Relaxed structures from a DFT study of atomic O adsorbed on bare amorphous InGaZnO4

They can include metastable forms and reference structures, such as a clean host or a free molecule. Learned potentials proposed many of the starting structures, and made any amorphous part.

A slab (Ga12H6In12O52Zn12), relaxed in r2SCAN+rVV10 with the first 49 atoms held:
94
Lattice="10.829 0 0 0.3179 10.7511 0 0 0 28" pbc="T T F"
H 6.159 1.301 5.038
H 9.985 6.903 5
O 6.706 1.677 5.732
H 1.831 8.44 5.737
O 10.09 6.826 5.95
H 6.772 5.285 6.134
O 8.868 9.608 6.05
O 2.513 8.651 6.381
H 3.297 10.146 6.561
Zn 3.717 7.121 6.902
Zn 6.086 3.032 7.03
O 6.423 4.947 6.963
O 2.601 5.678 7.016
In 7.698 0.346 7.124
Zn 0.766 6.134 7.088
Ga 9.493 8.29 7.071
O 3.888 10.652 7.162
O 5.386 7.717 7.442
O 4.489 2.702 8.114
O 0.259 7.92 8.051
O 1.716 3.176 8.243
Zn 1.709 9.127 8.236
Ga 4.83 9.322 8.173
O 7.258 2.042 8.269
In 2.622 1.39 8.402
H 9.552 5.044 8.396
O 10.501 5.272 8.447
O 8.415 7.617 8.45
O 6.345 10.305 8.376
In 3.377 4.463 8.578
In 6.727 6.307 8.645
O 9.246 10.389 8.787
O 0.994 0.127 8.881
O 3.435 8.629 9.243
In 5.629 1.426 9.6
O 8.09 4.944 9.619
O 4.987 5.459 9.582
Ga 10.218 0.599 9.681
O 9.913 2.411 9.734
Zn 8.079 2.971 9.749
In 10.23 7.105 9.838
In 7.68 9.351 9.783
In 0.573 3.853 9.89
O 3.678 0.929 10.12
O 2.184 5.177 10.183
Zn 4.381 7.154 10.381
O 6.287 7.765 10.385
O 6.467 2.804 10.964
Zn 2.419 8.977 10.968
O 0.597 8.45 10.945
O 6.567 0.076 11.005
O 10.433 5.514 11.159
O 8.81 8.289 11.22
Zn 5.73 4.559 11.293
O 1.484 2.434 11.422
Ga 8.7 5.021 11.433
O 9.975 0.309 11.541
Ga 2.897 1.235 11.795
O 3.226 7.322 11.9
Ga 7.082 7.53 12.145
Ga 10.205 9.262 12.056
In 2.486 5.396 12.171
O 7.151 5.679 12.16
O 2.811 10.252 12.317
O 9.011 3.486 12.395
O 4.329 4.595 12.632
In 6.358 1.196 12.671
In 10.63 2.082 12.657
O 4.31 1.696 12.898
O 5.69 8.422 13.204
Zn 3.804 8.453 13.409
O 1.248 4.401 13.521
O 8.233 7.808 13.643
Ga 4.647 3.28 13.885
O 10.584 9.521 13.868
O 6.488 2.897 13.951
Zn 1.743 10.317 14.011
O 1.272 1.429 14.079
Ga 8.224 3.415 14.109
O 0.639 5.641 14.108
O 7.395 10.642 14.22
Zn 8.956 0.099 14.408
O 9.32 1.938 14.401
Ga 6.889 8.912 14.535
O 2.331 8.605 14.614
Zn 0.643 7.832 14.811
O 8.629 4.942 15.098
Ga 8.355 6.84 15.236
In 1.822 3.024 15.267
O 3.765 3.363 15.423
Ga 10.451 5.138 15.634
O 10.142 6.966 15.856
O 7.101 7.892 16.021
O 0.421 3.813 16.461
